Relaxed surfaces of MgAs2O6 (C2/c)

Miller indices refer to the conventional cell with roughly a = 10.1 Å, b = 9.1 Å, c = 5.3 Å, beta = 109.0°. A slab's termination, or an adsorbate's site, needn't be the most stable one. Unless it was free, the lattice is the bulk crystal's, which may come from another functional.

A (110) slab (8 As, 4 Mg and 24 O atoms), relaxed in r2SCAN:
36
Lattice="5.3232 0 0 1.5726 6.5841 0 0 0 28.9141" pbc="T T F"
O 2.009 5.977 7.126
As 1.891 5.265 8.548
O 5.81 4.16 8.623
O 3.107 3.995 8.824
As 4.546 4.041 9.784
O 1.816 6.21 9.946
O 4.623 2.594 10.571
Mg 4.016 0.657 10.665
O 4.516 5.451 10.688
O 2.226 1.272 11.462
O 2.149 4.09 11.796
Mg 2.856 5.969 11.776
O 4.905 0.372 12.446
As 2.209 2.604 12.451
O 0.914 2.506 13.615
O 3.567 2.552 13.558
As 4.878 1.421 13.728
O 3.631 6.183 13.676
O 4.837 0.805 15.238
As 3.59 5.568 15.186
O 2.231 4.483 15.299
O 4.901 4.437 15.356
O 1.991 0.032 16.468
As 6.259 4.384 16.463
Mg 0.289 1.019 17.138
O 0.996 2.899 17.118
O 6.242 5.716 17.452
O 3.952 1.538 18.226
Mg 4.452 6.331 18.249
O 3.845 4.394 18.343
O 1.33 0.778 18.968
As 3.922 2.947 19.13
O 5.361 2.994 20.09
O 2.658 2.829 20.292
As 1.254 1.723 20.366
O 1.136 1.011 21.788

A (110) slab (8 As, 4 Mg and 24 O atoms), relaxed in r2SCAN:
36
Lattice="5.3232 0 0 1.5726 6.5841 0 0 0 26.8956" pbc="T T F"
O 0.457 0.744 7.03
O 6.141 3.611 7.283
Mg 6.533 5.542 7.723
As 0.564 2.115 7.939
O 4.831 6.413 8.142
O 4.444 2.257 8.937
O 1.798 1.983 9.188
As 3.235 1.006 9.291
O 2.099 5.727 9.453
O 3.363 0.554 10.86
O 5.944 4.076 11.029
As 2.006 5.141 10.975
O 3.292 3.977 11.127
As 4.664 3.995 12.212
O 1.985 6.209 12.235
Mg 3.997 0.645 12.758
O 4.732 2.537 12.944
O 4.634 5.364 13.138
O 2.262 1.22 13.757
O 2.164 4.047 13.951
Mg 2.899 5.939 14.138
O 4.911 0.375 14.66
As 2.232 2.589 14.684
O 3.604 2.607 15.769
As 4.89 1.443 15.92
O 0.951 2.508 15.866
O 3.533 6.03 16.036
O 4.796 0.857 17.443
As 3.66 5.578 17.604
O 5.098 4.601 17.707
O 2.452 4.328 17.959
O 2.065 0.171 18.754
As 6.332 4.47 18.957
Mg 0.363 1.042 19.173
O 0.755 2.973 19.613
O 6.439 5.84 19.865
